Relaxed structures: InAs0.5P0.5/In0.25Al0.6875Ga0.0625As on InP(001)

Each layer is strained to the substrate's lattice, and an alloy is one quasirandom cell.

A superlattice of the two layers (Al16As38GaIn31P10), relaxed in r2SCAN:
96
Lattice="8.3226 0 0 0 8.3226 0 0 0 35.2125" pbc="T T T"
In 0.015 4.201 0.736
In 4.177 8.295 0.741
In 8.301 8.284 0.697
In 4.143 4.189 0.78
P 2.07 4.178 2.244
As 6.25 4.195 2.307
As 2.068 8.31 2.262
As 6.249 8.286 2.307
In 2.074 2.135 3.757
In 6.247 2.08 3.825
In 2.107 6.191 3.802
In 6.206 6.24 3.91
As 0.021 2.098 5.366
As 4.138 2.096 5.354
As 0.027 6.225 5.381
P 4.125 6.223 5.356
In 0.053 0.003 6.91
In 4.154 4.205 6.904
In 4.108 8.275 6.853
In 0.003 4.159 6.961
P 2.094 4.174 8.402
P 6.225 4.178 8.395
P 2.097 8.307 8.404
As 6.227 8.308 8.393
In 2.118 2.081 9.842
In 6.203 2.127 9.889
In 2.076 6.239 9.891
In 6.249 6.197 9.939
As 0.018 2.094 11.4
P 4.142 2.097 11.363
P 0.018 6.224 11.4
P 4.145 6.226 11.367
In 4.155 0.003 12.797
In 4.109 4.16 12.849
In 0.061 4.205 12.949
In 0.007 8.275 12.901
P 2.128 4.178 14.434
As 6.205 4.164 14.394
As 2.126 8.31 14.426
As 6.199 8.318 14.404
In 2.136 2.123 15.93
In 6.191 2.086 15.96
In 2.183 6.203 15.974
In 6.145 6.234 15.961
As 0.009 2.091 17.429
As 8.313 6.233 17.38
As 4.155 2.096 17.618
P 4.18 6.226 17.588
Al 4.18 4.225 18.93
Al 4.172 8.259 18.877
In 8.303 8.301 18.939
In 8.294 4.184 18.963
As 2.201 8.211 20.317
As 2.184 4.274 20.358
As 6.111 8.314 20.396
As 6.128 4.171 20.452
In 2.139 2.065 21.761
Al 6.181 2.061 21.767
Al 2.129 6.261 21.787
Al 6.193 6.264 21.785
As 8.226 1.982 23.129
As 0 6.345 23.069
As 4.162 6.246 23.212
As 4.261 2.081 23.288
Al 4.178 4.175 24.585
In 8.306 4.176 24.567
Al 4.177 8.311 24.584
Al 8.306 8.313 24.563
As 2.091 8.321 25.92
As 2.186 4.163 26.009
As 6.134 4.169 26.043
As 6.233 8.313 25.95
Ga 2.133 2.06 27.327
Al 6.201 2.06 27.33
Al 2.133 6.262 27.325
Al 6.201 6.262 27.327
As 8.319 6.246 28.548
As 0.002 2.077 28.581
As 4.17 2.06 28.782
As 4.178 6.265 28.755
Al 4.176 4.176 30.121
In 8.303 4.177 30.121
In 8.298 8.308 30.134
Al 4.178 8.309 30.162
As 2.179 4.256 31.535
As 6.139 4.158 31.619
As 2.17 8.227 31.555
As 6.145 0.003 31.653
In 2.106 2.084 32.994
Al 6.209 2.093 32.998
Al 2.114 6.237 32.973
Al 6.207 6.229 32.984
As 0.004 6.228 34.275
As 8.221 2.094 34.398
As 4.155 6.23 34.355
As 4.26 2.092 34.459
